Relaxed structures: I4/m Ti5Se4(110) on R3m InSe(0001)

4 cells of Ti5Se4(110) on 7 of InSe(0001), with [001] along [10-10]; the film is strained by +3.1% and +0.0% in the plane and −0.8% along its normal. The learned potential PET-MAD placed the film on the substrate, for up to three pairs of terminations. DFT then relaxed up to 6 Å on each side of the interface, with the rest of the substrate held and the rest of the film rigid, and the same atoms of each slab alone.

The interface (42 In, 74 Se and 40 Ti atoms), relaxed in r2SCAN+rVV10:
156
Lattice="0 6.9663 0 -14.077 -3.4832 0 0 0 50.4" pbc="T T F"
Se -14.072 -3.477 7.128
Se -12.061 0.006 7.128
Se -8.039 0.006 7.128
Se -4.017 0.006 7.128
Se -10.05 3.489 7.128
Se -6.028 3.489 7.128
Se -2.006 3.489 7.128
In -14.072 -1.155 8.401
In -10.05 -1.155 8.401
In -6.028 -1.155 8.401
In -12.061 2.328 8.401
In -8.039 2.328 8.401
In -4.017 2.328 8.401
In -2.006 5.812 8.401
In -10.055 -1.161 11.197
In -6.033 -1.161 11.197
In -12.066 2.322 11.197
In -8.044 2.322 11.197
In -4.022 2.322 11.197
In 0 2.322 11.197
In -2.011 5.805 11.197
Se -12.066 0 12.467
Se -8.044 0 12.467
Se -4.022 0 12.467
Se 0 0 12.467
Se -10.055 3.483 12.467
Se -6.033 3.483 12.467
Se -2.011 3.483 12.467
Se -10.055 -1.161 15.571
Se -6.033 -1.161 15.571
Se -12.066 2.322 15.571
Se -8.044 2.322 15.571
Se -4.022 2.322 15.571
Se 0 2.322 15.571
Se -2.011 5.805 15.571
In -12.066 -2.322 16.841
In -10.055 1.161 16.841
In -6.033 1.161 16.841
In -2.011 1.161 16.841
In -8.044 4.644 16.841
In -4.022 4.644 16.841
In 0 4.644 16.841
In -12.066 -2.322 19.629
In -10.055 1.161 19.629
In -6.033 1.161 19.629
In -2.011 1.161 19.629
In -8.044 4.644 19.629
In -4.022 4.644 19.629
In 0 4.644 19.629
Se -10.055 -1.161 20.9
Se -6.033 -1.161 20.9
Se -12.066 2.322 20.9
Se -8.044 2.322 20.9
Se -4.022 2.322 20.9
Se 0 2.322 20.9
Se -2.011 5.805 20.9
Se -12.066 -2.322 24.004
Se -10.055 1.161 24.004
Se -6.033 1.161 24.004
Se -2.011 1.161 24.004
Se -8.044 4.644 24.004
Se -4.022 4.644 24.004
Se 0 4.644 24.004
In -12.065 -0.004 25.252
In -8.052 0.013 25.274
In -4.034 -0.018 25.251
In -14.054 3.482 25.273
In -10.062 3.491 25.25
In -6.025 3.476 25.255
In -2.013 3.491 25.265
In -4.098 -0.138 28.042
In -12.086 0.028 28.034
In -6 3.398 28.04
In -10.05 3.604 28.026
In -8.075 0.083 28.077
In -13.95 3.445 28.079
In -1.994 3.445 28.058
Se -2.018 1.035 29.149
Se -7.977 4.688 29.23
Se -10.156 1.312 29.329
Se -14.069 1.131 29.357
Se -6.019 1.109 29.392
Se -4.026 4.492 29.445
Se -11.972 -2.208 29.464
Se -8.917 0.093 32.173
Se -1.922 2.009 32.211
Se -8.971 3.624 32.17
Se -1.899 5.472 32.164
Ti -10.887 -1.613 32.312
Ti -10.832 1.844 32.298
Ti -3.825 3.752 32.318
Ti -3.815 0.243 32.418
Se -12.714 0.16 32.861
Se -5.671 1.982 32.902
Se -12.714 3.608 32.876
Se -5.689 5.447 32.888
Ti -8.081 -1.603 33.891
Ti -1.039 0.228 33.873
Ti -8.084 1.899 33.864
Ti -1.026 3.71 33.887
Ti -10.438 0.151 34.341
Ti -3.403 1.977 34.383
Ti -10.445 3.628 34.352
Ti -3.397 5.442 34.361
Ti -12.758 -1.579 34.779
Ti -5.725 0.215 34.806
Ti -12.754 1.899 34.799
Ti -5.732 3.698 34.815
Se -8.136 0.164 35.784
Se -1.089 1.955 35.795
Se -8.142 3.635 35.794
Se -1.09 5.445 35.789
Ti -9.993 -1.577 36.455
Ti -2.956 0.211 36.464
Ti -9.997 1.903 36.456
Ti -2.955 3.696 36.456
Se -11.936 0.161 36.559
Se -4.907 1.951 36.579
Se -11.938 3.652 36.563
Se -4.903 5.435 36.568
Se -8.987 -1.558 38.874
Ti -10.925 0.19 38.94
Se -1.949 0.183 38.874
Se -8.987 1.925 38.874
Ti -3.887 1.931 38.94
Ti -10.925 3.673 38.94
Se -1.949 3.667 38.874
Ti -3.887 5.415 38.94
Se -12.802 -1.552 39.662
Se -5.763 0.19 39.662
Se -12.802 1.931 39.662
Se -5.763 3.673 39.662
Ti -8.188 0.187 40.644
Ti -1.149 1.929 40.644
Ti -8.188 3.67 40.644
Ti -1.149 5.412 40.644
Ti -10.485 -1.554 41.057
Ti -3.446 0.188 41.057
Ti -10.485 1.929 41.057
Ti -3.446 3.671 41.057
Ti -12.8 0.189 41.583
Ti -5.761 1.93 41.583
Ti -12.8 3.672 41.583
Ti -5.761 5.413 41.583
Se -8.168 -1.555 42.569
Se -1.129 0.186 42.569
Se -8.168 1.928 42.569
Se -1.129 3.669 42.569
Ti -10.044 0.188 42.992
Ti -3.005 1.93 42.992
Ti -10.044 3.672 42.992
Ti -3.005 5.413 42.992
Se -11.934 -1.554 43.323
Se -4.896 0.188 43.323
Se -11.934 1.929 43.323
Se -4.896 3.671 43.323

The strained slab of I4/m Ti5Se4(110) alone (32 Se and 40 Ti atoms), relaxed in r2SCAN+rVV10:
72
Lattice="0 6.9663 0 -14.077 -3.4832 0 0 0 25.6" pbc="T T F"
Se -8.991 0.189 7.185
Se -1.952 1.931 7.185
Se -8.991 3.672 7.185
Se -1.952 5.414 7.185
Ti -10.871 -1.552 7.517
Ti -3.833 0.19 7.517
Ti -10.871 1.931 7.517
Ti -3.833 3.673 7.517
Se -12.741 0.19 7.94
Se -5.702 1.931 7.94
Se -12.741 3.673 7.94
Se -5.702 5.414 7.94
Ti -8.098 -1.552 8.925
Ti -1.059 0.189 8.925
Ti -8.098 1.931 8.925
Ti -1.059 3.672 8.925
Ti -10.451 0.19 9.442
Ti -3.412 1.931 9.442
Ti -10.451 3.673 9.442
Ti -3.412 5.415 9.442
Ti -12.789 -1.552 9.867
Ti -5.75 0.19 9.867
Ti -12.789 1.931 9.868
Ti -5.75 3.673 9.867
Se -8.15 0.189 10.845
Se -1.112 1.931 10.845
Se -8.15 3.672 10.845
Se -1.112 5.414 10.845
Ti -10.004 -1.552 11.528
Ti -2.966 0.189 11.528
Ti -10.004 1.931 11.528
Ti -2.966 3.672 11.528
Se -11.956 0.19 11.639
Se -4.918 1.931 11.639
Se -11.956 3.673 11.639
Se -4.918 5.415 11.639
Se -8.969 -1.554 13.94
Se -1.931 0.188 13.94
Se -8.969 1.93 13.94
Se -1.931 3.671 13.94
Ti -10.907 0.195 14.005
Ti -3.869 1.936 14.005
Ti -10.907 3.678 14.005
Ti -3.869 5.419 14.005
Se -12.784 -1.547 14.727
Se -5.745 0.194 14.727
Se -12.784 1.936 14.727
Se -5.745 3.677 14.727
Ti -8.169 0.192 15.71
Ti -1.131 1.933 15.71
Ti -8.169 3.675 15.71
Ti -1.131 5.416 15.71
Ti -10.466 -1.549 16.123
Ti -3.428 0.192 16.123
Ti -10.466 1.934 16.123
Ti -3.428 3.675 16.123
Ti -12.782 0.193 16.648
Ti -5.743 1.935 16.648
Ti -12.782 3.677 16.648
Ti -5.743 5.418 16.648
Se -8.149 -1.551 17.635
Se -1.111 0.191 17.635
Se -8.149 1.932 17.635
Se -1.111 3.674 17.635
Ti -10.025 0.193 18.057
Ti -2.987 1.935 18.057
Ti -10.025 3.676 18.057
Ti -2.987 5.418 18.057
Se -11.916 -1.549 18.389
Se -4.877 0.193 18.389
Se -11.916 1.934 18.389
Se -4.877 3.676 18.389
